Relaxed structures from a DFT study of these cases, among others:
- the reaction Zn* + F* + H2(g) → ZnH* + HF(g) at a top Zn atom (originally bonded to 5 F) on ZnF2(110)
- the reaction ZnH* + F* → Zn vacancy + ZnHF(g) at a top Zn atom (originally bonded to 5 F) on ZnF2(110)
- the reaction Zn* + 2 F* → Zn vacancy + ZnF2(g) at a top Zn atom (originally bonded to 5 F) on ZnF2(110)
- the reaction Zn* + 2 F* + H2(g) → Zn vacancy + ZnHF(g) + HF(g) at a top Zn atom (originally bonded to 5 F) on ZnF2(110)
- the vacancy left by removing a top Zn atom (originally bonded to 5 F) and 2 F on ZnF2(110)
- the etch reaction ZnF2(s) + H2(g) → ZnHF(g) + HF(g) of bulk ZnF2 (P42/mnm)
- the reaction Zn* + F* + SiH4(g) → ZnH* + SiH3F(g) at a top Zn atom (originally bonded to 5 F) on ZnF2(110)
- the reaction Zn* + 2 F* + SiH4(g) → Zn vacancy + ZnHF(g) + SiH3F(g) at a top Zn atom (originally bonded to 5 F) on ZnF2(110)

They can include metastable forms and reference structures, such as a clean host or a free molecule. Learned potentials proposed many of the starting structures, and made any amorphous part.

A slab (F95HZn48), relaxed in r2SCAN+rVV10 with the first 40 atoms held:
144
Lattice="13.2354 0 0 6.6177 12.4841 0 0 0 30" pbc="T T F"
F 0.038 0 6
F 6.654 0 6
F 6.655 3.121 6
F 13.273 3.121 6
F 6.655 6.242 6
F 13.272 6.242 6
F 6.656 9.364 6
F 13.272 9.363 6
F 4.474 1.561 6.997
F 11.092 1.561 6.997
F 4.474 4.682 6.997
F 11.091 4.682 6.997
F 4.474 7.803 6.997
F 11.091 7.803 6.997
F 11.091 10.924 6.997
F 17.709 10.924 6.997
Zn 6.56 1.561 7.133
Zn 13.178 1.561 7.133
Zn 6.56 4.682 7.133
Zn 13.178 4.682 7.133
Zn 6.56 7.803 7.133
Zn 13.178 7.803 7.133
Zn 6.56 10.924 7.133
Zn 13.178 10.924 7.133
F 2.024 1.561 7.246
F 8.642 1.561 7.245
F 8.642 4.682 7.246
F 15.259 4.682 7.246
F 8.642 7.803 7.246
F 15.259 7.803 7.245
F 8.642 10.924 7.246
F 15.259 10.924 7.246
Zn 3.267 0 7.312
Zn 9.885 0 7.311
Zn 3.267 3.121 7.311
Zn 9.884 3.121 7.311
Zn 9.884 6.242 7.312
Zn 16.502 6.242 7.311
Zn 9.884 9.363 7.312
Zn 16.502 9.363 7.311
F 6.462 0.001 8.557
F 13.08 0 8.557
F 6.47 3.127 8.562
F 13.075 3.125 8.561
F 6.463 6.242 8.56
F 13.08 6.243 8.559
F 6.47 9.358 8.562
F 13.075 9.361 8.561
F 10.023 0.01 9.262
F 3.406 3.117 9.264
F 10.015 3.167 9.273
F 3.405 6.243 9.265
F 10.026 6.242 9.263
F 10.015 9.316 9.274
F 16.641 9.368 9.264
F 10.024 12.475 9.262
F 1.323 1.558 10.434
F 7.941 1.564 10.434
F 14.559 4.677 10.431
F 14.559 7.809 10.431
F 7.941 10.921 10.434
F 14.559 10.927 10.434
Zn 9.927 1.58 10.543
F 7.946 4.698 10.47
F 7.946 7.787 10.47
Zn 9.928 10.904 10.542
Zn 0.001 0.001 10.558
Zn 6.618 0 10.558
Zn 3.309 1.552 10.558
Zn 6.621 3.12 10.561
Zn 13.234 3.12 10.559
Zn 3.309 4.678 10.558
Zn 9.927 4.728 10.609
Zn 6.595 6.243 10.555
Zn 13.255 6.243 10.553
Zn 9.927 7.755 10.612
Zn 16.544 7.807 10.558
Zn 6.621 9.365 10.56
Zn 13.234 9.364 10.559
Zn 16.545 10.933 10.558
F 5.296 1.557 10.669
F 11.913 1.565 10.668
F 5.295 4.676 10.67
F 11.911 4.695 10.691
F 5.294 7.809 10.669
F 11.911 7.79 10.692
F 11.913 10.92 10.668
F 18.531 10.928 10.668
H 9.851 6.244 11.727
F 9.835 0.013 11.845
F 3.219 3.116 11.85
F 9.834 3.129 11.843
F 16.455 6.242 11.85
F 9.834 9.356 11.844
F 16.454 9.369 11.85
F 9.836 12.471 11.845
F 6.765 6.243 12.549
F 13.407 6.243 12.547
F 0.153 0.001 12.555
F 6.77 0.001 12.555
F 6.752 3.114 12.555
F 13.401 3.117 12.551
F 6.752 9.372 12.555
F 13.4 9.368 12.552
Zn 9.948 6.243 13.398
Zn 9.97 0.007 13.798
Zn 3.355 3.119 13.803
Zn 9.981 3.138 13.804
F 11.215 4.709 13.772
Zn 3.349 6.242 13.807
F 11.216 7.777 13.772
Zn 9.981 9.348 13.804
Zn 16.591 9.366 13.804
Zn 9.97 12.478 13.798
F 4.596 1.557 13.886
F 11.214 1.568 13.872
F 4.596 4.681 13.881
F 4.596 7.804 13.882
F 11.214 10.917 13.873
F 17.832 10.928 13.885
Zn 6.681 1.562 13.987
Zn 13.295 1.562 13.983
Zn 6.684 4.684 13.986
F 8.764 4.711 13.988
Zn 13.285 4.687 13.979
Zn 6.684 7.801 13.986
F 8.764 7.775 13.989
Zn 13.285 7.799 13.98
Zn 6.681 10.923 13.987
Zn 13.296 10.923 13.983
F 2.145 1.557 14.111
F 8.769 1.575 14.11
F 15.378 4.677 14.108
F 15.379 7.808 14.109
F 8.769 10.911 14.109
F 15.381 10.928 14.112
F 6.599 0 15.118
F 13.214 0.001 15.117
F 6.619 3.126 15.121
F 13.175 3.127 15.11
F 6.588 6.243 15.118
F 13.226 6.243 15.115
F 6.62 9.359 15.12
F 13.177 9.358 15.111

A slab (F95HZn48), relaxed in r2SCAN+rVV10 with the first 40 atoms held:
144
Lattice="13.2354 0 0 6.6177 12.4841 0 0 0 30" pbc="T T F"
F 0.038 0 6
F 6.654 0 6
F 6.655 3.121 6
F 13.273 3.121 6
F 6.655 6.242 6
F 13.272 6.242 6
F 6.656 9.364 6
F 13.272 9.363 6
F 4.474 1.561 6.997
F 11.092 1.561 6.997
F 4.474 4.682 6.997
F 11.091 4.682 6.997
F 4.474 7.803 6.997
F 11.091 7.803 6.997
F 11.091 10.924 6.997
F 17.709 10.924 6.997
Zn 6.56 1.561 7.133
Zn 13.178 1.561 7.133
Zn 6.56 4.682 7.133
Zn 13.178 4.682 7.133
Zn 6.56 7.803 7.133
Zn 13.178 7.803 7.133
Zn 6.56 10.924 7.133
Zn 13.178 10.924 7.133
F 2.024 1.561 7.246
F 8.642 1.561 7.245
F 8.642 4.682 7.246
F 15.259 4.682 7.246
F 8.642 7.803 7.246
F 15.259 7.803 7.245
F 8.642 10.924 7.246
F 15.259 10.924 7.246
Zn 3.267 0 7.312
Zn 9.885 0 7.311
Zn 3.267 3.121 7.311
Zn 9.884 3.121 7.311
Zn 9.884 6.242 7.312
Zn 16.502 6.242 7.311
Zn 9.884 9.363 7.312
Zn 16.502 9.363 7.311
F 6.464 0.002 8.561
F 13.081 -0.001 8.561
F 6.461 3.121 8.555
F 13.083 3.121 8.561
F 6.46 6.243 8.555
F 13.084 6.243 8.561
F 6.464 9.362 8.562
F 13.082 9.365 8.561
F 10.014 0.005 9.267
F 3.405 3.12 9.265
F 10.019 3.119 9.266
F 3.405 6.244 9.266
F 10.019 6.245 9.266
F 10.014 9.359 9.267
F 16.637 9.366 9.266
F 10.02 12.482 9.266
F 1.324 1.557 10.444
F 7.938 4.682 10.433
F 14.561 4.682 10.443
F 14.559 7.807 10.444
F 7.936 1.56 10.452
Zn 6.619 3.122 10.549
Zn 6.617 6.242 10.548
F 7.936 7.804 10.452
F 7.938 10.924 10.458
F 14.555 10.924 10.457
Zn 6.613 -0.001 10.562
Zn 13.23 0.003 10.562
Zn 3.309 1.559 10.56
Zn 9.925 1.565 10.57
Zn 13.238 3.121 10.564
Zn 3.31 4.682 10.559
Zn 9.932 4.682 10.554
Zn 13.237 6.243 10.564
Zn 9.925 7.799 10.571
Zn 16.544 7.805 10.56
Zn 6.613 9.365 10.563
Zn 13.231 9.361 10.562
Zn 9.925 10.92 10.562
Zn 16.542 10.928 10.562
F 5.297 1.566 10.677
F 11.912 1.566 10.675
F 5.297 4.682 10.674
F 11.917 4.682 10.673
F 5.296 7.798 10.678
F 11.912 7.798 10.675
F 11.912 10.924 10.669
F 18.529 10.925 10.669
F 3.23 0 11.857
F 9.846 0.004 11.858
F 3.228 3.121 11.856
F 9.812 3.131 11.858
F 9.813 6.233 11.858
F 16.465 6.243 11.856
F 9.845 9.36 11.858
F 16.465 9.364 11.857
F 0.122 0.004 12.563
F 6.739 0.005 12.565
F 6.773 3.145 12.556
F 13.406 3.114 12.558
F 6.771 6.219 12.556
F 13.404 6.249 12.559
F 6.737 9.36 12.566
F 13.358 9.359 12.562
Zn 9.991 0.044 13.811
Zn 3.319 3.112 13.81
Zn 9.842 3.23 13.821
F 11.255 4.679 13.845
Zn 9.838 6.131 13.822
Zn 3.322 6.251 13.81
Zn 9.99 9.318 13.812
Zn 16.582 9.38 13.811
Zn 9.968 12.467 13.812
F 4.591 1.573 13.915
F 11.163 1.655 13.903
F 4.588 4.681 13.912
Zn 6.649 4.682 13.944
F 11.161 7.705 13.905
F 4.591 7.791 13.917
F 11.204 10.906 13.892
F 17.821 10.939 13.896
Zn 6.665 1.553 13.995
Zn 13.254 1.575 13.986
Zn 13.287 4.681 13.998
Zn 6.665 7.811 13.995
Zn 13.252 7.787 13.987
Zn 6.675 10.927 13.995
Zn 13.292 10.919 13.993
F 2.135 1.533 14.102
F 8.732 1.574 14.086
F 15.378 4.682 14.107
F 8.73 7.79 14.083
F 15.369 7.83 14.102
F 8.758 10.895 14.104
F 15.374 10.955 14.104
H 8.88 4.684 14.152
F 13.168 0.01 15.116
F 13.268 3.12 15.136
F 6.694 3.151 15.103
F 6.692 6.213 15.103
F 13.266 6.241 15.137
F 6.575 9.367 15.134
F 13.168 9.352 15.116
F 13.188 12.48 15.132
